Relaxed structures: P-3m1 Sb2Te(0001) on Pm-3n Mo3Si(111)

7 cells of Sb2Te(0001) on 3 of Mo3Si(111), with [41-50] along [1-21]; the film is strained by +4.8% and +4.8% in the plane and −7.9% along its normal. The learned potential PET-MAD placed the film on the substrate, for up to three pairs of terminations. DFT then relaxed up to 6 Å on each side of the interface, with the rest of the substrate held and the rest of the film rigid, and the same atoms of each slab alone.

The strained slab of P-3m1 Sb2Te(0001) alone (42 Sb and 21 Te atoms), relaxed in r2SCAN+rVV10:
63
Lattice="0 11.9644 0 -10.3615 -5.9822 0 0 0 28" pbc="T T F"
Sb -9.432 -2.903 6.849
Sb -0.55 7.351 6.85
Sb -4.991 8.209 6.85
Sb -2.031 -0.339 6.85
Sb -6.472 0.513 6.851
Sb -3.513 3.933 6.851
Sb -7.953 4.786 6.852
Sb -4.494 -1.197 8.308
Sb -8.935 -0.344 8.309
Sb -1.534 2.222 8.308
Sb -5.975 3.074 8.31
Sb -3.014 6.494 8.308
Sb -7.455 7.349 8.308
Sb -0.055 9.912 8.309
Sb -9.941 -5.459 10.563
Sb -6.98 -2.04 10.562
Sb -4.019 1.378 10.562
Sb -8.461 2.233 10.563
Sb -1.059 4.797 10.562
Sb -5.5 5.651 10.562
Sb -2.54 9.07 10.562
Sb -9.44 -2.901 11.997
Sb -2.039 -0.338 11.997
Sb -6.48 0.517 11.997
Sb -3.52 3.936 11.997
Sb -7.96 4.79 11.997
Sb -0.559 7.354 11.997
Sb -5 8.209 11.997
Te -4.511 -1.192 14.252
Te -8.952 -0.338 14.252
Te -1.551 2.226 14.252
Te -5.991 3.081 14.252
Te -3.031 6.499 14.252
Te -7.472 7.354 14.252
Te -0.071 9.918 14.252
Sb -9.939 -5.463 15.834
Sb -6.978 -2.045 15.834
Sb -4.018 1.374 15.834
Sb -8.459 2.228 15.834
Sb -1.058 4.792 15.834
Sb -5.498 5.647 15.834
Sb -2.538 9.065 15.834
Te -9.445 -2.899 17.652
Te -2.044 -0.335 17.652
Te -6.485 0.52 17.652
Te -3.524 3.938 17.652
Te -7.965 4.793 17.652
Te -0.564 7.357 17.652
Te -5.005 8.211 17.652
Sb -4.511 -1.185 19.519
Sb -8.951 -0.33 19.519
Sb -1.55 2.234 19.519
Sb -5.991 3.088 19.519
Sb -3.031 6.507 19.519
Sb -7.471 7.361 19.519
Sb -0.07 9.925 19.519
Te -9.937 -5.458 21.085
Te -6.976 -2.04 21.085
Te -4.016 1.378 21.085
Te -8.457 2.233 21.085
Te -1.056 4.797 21.085
Te -5.496 5.651 21.085
Te -2.536 9.07 21.085

The interface (81 Mo, 42 Sb, 27 Si and 21 Te atoms), relaxed in r2SCAN+rVV10:
171
Lattice="0 11.9644 0 -10.3615 -5.9822 0 0 0 40.96" pbc="T T F"
Si -6.909 -0.005 6.518
Si -3.455 5.977 6.518
Si -0.001 11.959 6.518
Mo -5.95 -2.554 7.147
Mo -9.597 0.443 7.147
Mo -2.689 0.443 7.147
Mo -9.404 3.428 7.147
Mo -2.496 3.428 7.147
Mo -6.143 6.425 7.147
Mo -8.614 -3.876 7.151
Mo -5.161 2.107 7.151
Mo -1.707 8.089 7.151
Si -6.908 3.987 7.804
Si 0 3.987 7.804
Si -3.454 9.969 7.804
Mo -7.717 -1.55 8.42
Mo -5.158 0.071 8.417
Mo -7.843 1.476 8.416
Mo -0.935 1.476 8.416
Mo -4.263 4.432 8.42
Mo -8.612 6.053 8.417
Mo -1.704 6.053 8.417
Mo -4.389 7.458 8.416
Mo -0.809 10.415 8.42
Si -10.358 1.994 9.184
Si -3.45 1.994 9.184
Si -6.904 7.976 9.184
Mo -9.508 -3.489 9.86
Mo -5.173 -1.986 9.863
Mo -9.493 -0.509 9.861
Mo -2.585 -0.509 9.861
Mo -6.054 2.493 9.86
Mo -8.627 3.996 9.863
Mo -1.719 3.996 9.863
Mo -6.039 5.473 9.861
Mo -2.6 8.475 9.86
Si -10.36 -5.981 10.543
Si -6.906 0.001 10.543
Si -3.452 5.984 10.543
Mo -7.779 -2.49 11.255
Mo -4.317 0.489 11.254
Mo -8.625 1.998 11.254
Mo -1.717 1.998 11.254
Mo -4.325 3.492 11.255
Mo -7.771 6.471 11.254
Mo -0.863 6.471 11.254
Mo -5.171 7.98 11.254
Mo -0.871 9.475 11.255
Si -3.454 -1.994 11.961
Si -6.908 3.988 11.961
Si 0 3.988 11.961
Mo -9.498 -4.487 12.666
Mo -6.044 -1.496 12.666
Mo -8.635 0 12.666
Mo -1.727 0 12.666
Mo -6.044 1.496 12.666
Mo -9.498 4.487 12.666
Mo -2.59 4.487 12.666
Mo -5.181 5.982 12.666
Mo -2.59 7.478 12.666
Si -3.438 1.981 13.339
Si -6.911 7.969 13.334
Si -0.008 7.977 13.348
Mo -8.632 -2.008 14.063
Mo -4.303 -0.503 14.083
Mo -7.778 2.491 14.07
Mo -0.856 2.482 14.08
Mo -5.177 3.978 14.061
Mo -7.786 5.485 14.079
Mo -0.868 5.487 14.079
Mo -4.315 8.473 14.079
Mo -1.72 9.976 14.069
Si -6.908 -0.006 14.79
Si -3.461 5.981 14.808
Si -0.011 11.95 14.817
Mo -6.079 -2.503 15.419
Mo -9.496 0.53 15.438
Mo -5.137 1.962 15.407
Mo -6.029 6.496 15.44
Mo -8.623 -4.013 15.461
Mo -2.555 0.511 15.492
Mo -9.523 3.48 15.468
Mo -2.605 3.486 15.452
Mo -1.746 7.976 15.473
Si -6.893 3.982 16.144
Si -10.356 -1.984 16.154
Si -3.434 9.962 16.197
Mo -7.837 -1.458 16.889
Mo -5.16 -0.07 16.86
Mo -0.737 1.535 16.932
Mo -7.682 1.559 16.853
Mo -4.407 4.486 16.852
Mo -8.646 5.889 16.903
Mo -1.736 5.933 16.886
Mo -4.263 7.511 16.926
Mo -0.908 10.525 16.962
Si -6.886 7.926 17.424
Si -3.429 1.989 17.458
Si -0.071 7.968 17.472
Mo -5.208 -2.14 18.168
Mo -9.743 -0.343 18.233
Mo -5.889 2.55 18.169
Mo -9.278 -3.231 18.291
Mo -8.595 3.812 18.26
Mo -1.578 3.756 18.296
Mo -6.383 5.446 18.326
Mo -2.761 -0.462 18.366
Mo -2.546 8.658 18.42
Te -6.873 -0.026 19.139
Te -3.528 5.839 19.14
Te -0.407 10.38 19.799
Te -2.105 1.623 20.024
Te -7.646 7.429 20.143
Te -6.861 3.643 20.429
Sb -10.325 -1.827 20.538
Te -3.956 -1.821 20.512
Sb -9.711 0.947 20.727
Sb -2.119 7.585 21.13
Sb -10.095 -5.283 21.753
Sb -4.234 1.46 22.225
Sb -7.305 -1.871 22.393
Sb -5.665 5.89 22.459
Te -2.283 0.001 23.738
Te -3.733 4.129 23.723
Te -6.772 0.642 23.845
Te -8.077 5.101 23.823
Te -5.267 8.486 23.893
Te -9.549 -2.683 23.971
Te -0.784 7.643 24.099
Sb -7.675 -4.378 25.743
Sb -4.715 -0.96 25.743
Sb -9.155 -0.105 25.743
Sb -1.754 2.459 25.743
Sb -6.195 3.313 25.743
Sb -3.235 6.732 25.743
Sb -0.274 10.15 25.743
Te -10.141 -5.233 27.325
Te -7.181 -1.815 27.325
Te -4.22 1.604 27.325
Te -8.661 2.458 27.325
Te -1.26 5.022 27.325
Te -5.7 5.877 27.325
Te -2.74 9.295 27.325
Sb -9.648 -2.67 29.58
Sb -2.247 -0.106 29.58
Sb -6.688 0.749 29.58
Sb -3.727 4.167 29.58
Sb -8.168 5.021 29.58
Sb -0.767 7.585 29.58
Sb -5.208 8.44 29.58
Sb -7.675 -4.379 30.993
Sb -4.714 -0.961 30.993
Sb -9.155 -0.106 30.993
Sb -1.754 2.458 30.993
Sb -6.194 3.312 30.993
Sb -3.234 6.731 30.993
Sb -0.273 10.149 30.993
Sb -10.143 -5.221 33.235
Sb -7.182 -1.803 33.235
Sb -4.222 1.615 33.235
Sb -8.663 2.47 33.235
Sb -1.262 5.034 33.235
Sb -5.702 5.888 33.235
Sb -2.742 9.307 33.235
Sb -9.647 -2.662 34.658
Sb -2.246 -0.098 34.658
Sb -6.686 0.756 34.658
Sb -3.726 4.175 34.658
Sb -8.166 5.029 34.658
Sb -0.765 7.593 34.658
Sb -5.206 8.448 34.658

The strained slab of P-3m1 Sb2Te(0001) alone (42 Sb and 21 Te atoms), relaxed in r2SCAN+rVV10:
63
Lattice="0 11.9644 0 -10.3615 -5.9822 0 0 0 28" pbc="T T F"
Te -7.691 -4.424 6.911
Te -4.731 -1.006 6.911
Te -9.172 -0.151 6.911
Te -1.771 2.413 6.911
Te -6.211 3.267 6.911
Te -3.251 6.685 6.911
Te -0.29 10.104 6.911
Sb -10.156 -5.274 8.482
Sb -7.196 -1.855 8.482
Sb -4.235 1.563 8.482
Sb -8.676 2.418 8.482
Sb -1.275 4.981 8.482
Sb -5.715 5.836 8.482
Sb -2.755 9.254 8.482
Te -9.666 -2.713 10.346
Te -2.265 -0.149 10.346
Te -6.706 0.705 10.346
Te -3.746 4.124 10.346
Te -8.186 4.978 10.346
Te -0.785 7.542 10.346
Te -5.226 8.397 10.346
Sb -7.695 -4.423 12.174
Sb -4.735 -1.005 12.174
Sb -9.176 -0.15 12.174
Sb -1.774 2.414 12.174
Sb -6.215 3.268 12.174
Sb -3.255 6.687 12.174
Sb -0.294 10.105 12.174
Te -10.161 -5.278 13.756
Te -7.201 -1.86 13.756
Te -4.24 1.559 13.756
Te -8.681 2.413 13.756
Te -1.28 4.977 13.756
Te -5.721 5.832 13.756
Te -2.76 9.25 13.756
Sb -9.668 -2.715 16.011
Sb -2.267 -0.151 16.011
Sb -6.708 0.703 16.011
Sb -3.748 4.122 16.011
Sb -8.188 4.976 16.011
Sb -0.787 7.54 16.011
Sb -5.228 8.395 16.011
Sb -7.695 -4.424 17.425
Sb -4.734 -1.006 17.425
Sb -9.175 -0.151 17.425
Sb -1.774 2.412 17.425
Sb -6.214 3.267 17.425
Sb -3.254 6.685 17.425
Sb -0.293 10.104 17.425
Sb -10.163 -5.267 19.666
Sb -7.202 -1.848 19.666
Sb -4.242 1.57 19.666
Sb -8.683 2.425 19.666
Sb -1.282 4.989 19.666
Sb -5.722 5.843 19.666
Sb -2.762 9.262 19.666
Sb -9.667 -2.707 21.089
Sb -2.266 -0.143 21.089
Sb -6.706 0.711 21.089
Sb -3.746 4.13 21.089
Sb -8.187 4.984 21.089
Sb -0.785 7.548 21.089
Sb -5.226 8.403 21.089

The interface (81 Mo, 42 Sb, 27 Si and 21 Te atoms), relaxed in r2SCAN+rVV10:
171
Lattice="0 11.9644 0 -10.3615 -5.9822 0 0 0 40.96" pbc="T T F"
Mo -8.534 -3.752 6.785
Mo -5.88 -2.698 6.786
Mo -9.754 0.453 6.784
Mo -2.846 0.453 6.784
Mo -5.08 2.23 6.785
Mo -9.334 3.285 6.786
Mo -2.427 3.285 6.786
Mo -6.3 6.436 6.784
Mo -1.626 8.213 6.785
Si -6.907 3.985 7.322
Si 0.001 3.984 7.322
Si -3.453 9.967 7.322
Mo -7.679 -1.546 7.987
Mo -5.18 0.102 7.986
Mo -7.859 1.443 7.987
Mo -0.952 1.443 7.987
Mo -4.225 4.436 7.987
Mo -8.633 6.084 7.986
Mo -1.726 6.084 7.986
Mo -4.405 7.425 7.987
Mo -0.771 10.418 7.987
Si -6.905 -3.988 8.827
Si -10.359 1.995 8.827
Si -3.451 1.995 8.827
Mo -9.526 -3.49 9.399
Mo -5.164 -1.969 9.402
Mo -9.483 -0.524 9.398
Mo -2.575 -0.524 9.398
Mo -6.073 2.492 9.399
Mo -8.618 4.013 9.402
Mo -1.71 4.013 9.402
Mo -6.029 5.458 9.398
Mo -2.619 8.475 9.399
Si -10.359 -5.981 10.089
Si -6.905 0.001 10.089
Si -3.452 5.984 10.089
Mo -7.781 -2.481 10.813
Mo -4.322 0.483 10.813
Mo -8.617 1.996 10.813
Mo -1.709 1.996 10.813
Mo -4.327 3.501 10.813
Mo -7.776 6.466 10.813
Mo -0.868 6.466 10.813
Mo -5.163 7.978 10.813
Mo -0.873 9.483 10.813
Si -10.36 -1.992 11.524
Si -3.452 -1.992 11.524
Si -6.906 3.99 11.524
Mo -9.498 -4.487 12.216
Mo -6.044 -1.496 12.216
Mo -8.635 0 12.216
Mo -1.727 0 12.216
Mo -6.044 1.496 12.216
Mo -9.498 4.487 12.216
Mo -2.59 4.487 12.216
Mo -5.181 5.982 12.216
Mo -2.59 7.478 12.216
Si -6.908 -3.988 12.921
Si -3.454 1.994 12.921
Si 0 7.976 12.921
Mo -8.643 -2.005 13.639
Mo -4.316 -0.501 13.641
Mo -7.759 2.492 13.619
Mo -0.873 2.495 13.634
Mo -5.18 3.99 13.626
Mo -7.773 5.489 13.63
Mo -0.858 5.478 13.627
Mo -4.323 8.476 13.633
Mo -1.736 9.97 13.623
Si -6.91 -0.003 14.351
Si -3.462 5.97 14.36
Si -0.002 11.962 14.352
Mo -8.647 -4.005 15.04
Mo -6.061 -2.498 15.024
Mo -9.496 0.501 15.001
Mo -2.584 0.505 15.03
Mo -5.162 1.993 14.992
Mo -9.498 3.481 14.997
Mo -2.594 3.49 15.037
Mo -6.051 6.484 15.026
Mo -1.727 7.959 14.991
Si -6.886 3.99 15.73
Si -3.478 -2 15.769
Si -0.017 3.962 15.787
Mo -7.864 -1.49 16.417
Mo -5.174 -0.049 16.412
Mo -0.775 1.524 16.437
Mo -7.706 1.556 16.413
Mo -1.706 5.916 16.408
Mo -4.269 7.529 16.425
Mo -0.94 10.46 16.399
Mo -4.417 4.533 16.483
Mo -8.618 5.869 16.46
Si -6.928 -3.998 17
Si -10.358 1.985 16.982
Si -3.453 2.004 17.031
Mo -5.91 2.525 17.83
Mo -2.452 8.528 17.832
Mo -5.188 -2.039 17.876
Mo -9.654 -0.454 17.871
Mo -2.674 -0.426 17.882
Mo -8.567 3.805 17.869
Mo -1.847 3.895 17.896
Mo -6.197 5.551 17.94
Mo -9.371 -3.415 17.979
Si -7.061 -0.014 18.276
Si -10.306 5.682 18.312
Si -3.482 6.054 18.327
Sb -1.445 1.582 19.355
Sb -6.567 -3.748 19.6
Sb -4.864 0.485 19.638
Sb -0.513 7.579 19.635
Sb -3.314 9.758 20.068
Sb -6.861 3.527 20.2
Sb -9.159 -1.239 20.444
Sb -9.669 4.125 20.534
Sb -2.862 4.117 20.508
Sb -5.18 5.876 20.666
Sb -9.071 -4.063 20.878
Sb -7.131 0.448 21.808
Sb -2.646 1.607 22.039
Sb -1.048 5.758 22.001
Sb -6.463 -1.765 23.732
Sb -0.603 3.174 23.735
Sb -1.963 -1.042 23.778
Sb -9.338 1.468 23.806
Sb -4.968 2.339 23.825
Sb -7.878 5.784 23.824
Sb -3.452 6.669 23.866
Sb -8.899 -1.051 25.261
Sb -4.459 -0.196 25.261
Sb -0.018 0.659 25.261
Sb -7.419 3.223 25.261
Sb -2.978 4.077 25.261
Sb -5.939 7.495 25.261
Sb -1.498 8.35 25.261
Te -8.403 -3.61 27.515
Te -6.923 0.663 27.515
Te -2.483 1.517 27.515
Te -9.884 4.081 27.515
Te -5.443 4.936 27.515
Te -1.002 5.79 27.515
Te -3.963 9.209 27.515
Sb -6.431 -1.9 29.097
Sb -1.991 -1.045 29.097
Sb -9.392 1.519 29.097
Sb -4.951 2.373 29.097
Sb -0.51 3.228 29.097
Sb -7.912 5.792 29.097
Sb -3.471 6.646 29.097
Te -8.899 -1.045 30.915
Te -4.459 -0.19 30.915
Te -0.018 0.664 30.915
Te -7.419 3.228 30.915
Te -2.978 4.083 30.915
Te -5.939 7.501 30.915
Te -1.498 8.356 30.915
Sb -8.41 -3.607 32.783
Sb -6.93 0.666 32.783
Sb -2.489 1.521 32.783
Sb -9.89 4.085 32.783
Sb -5.449 4.939 32.783
Sb -1.009 5.794 32.783
Sb -3.969 9.212 32.783
Te -6.436 -1.899 34.348
Te -1.996 -1.044 34.348
Te -9.397 1.519 34.348
Te -4.956 2.374 34.348
Te -0.516 3.229 34.348
Te -7.917 5.792 34.348
Te -3.476 6.647 34.348
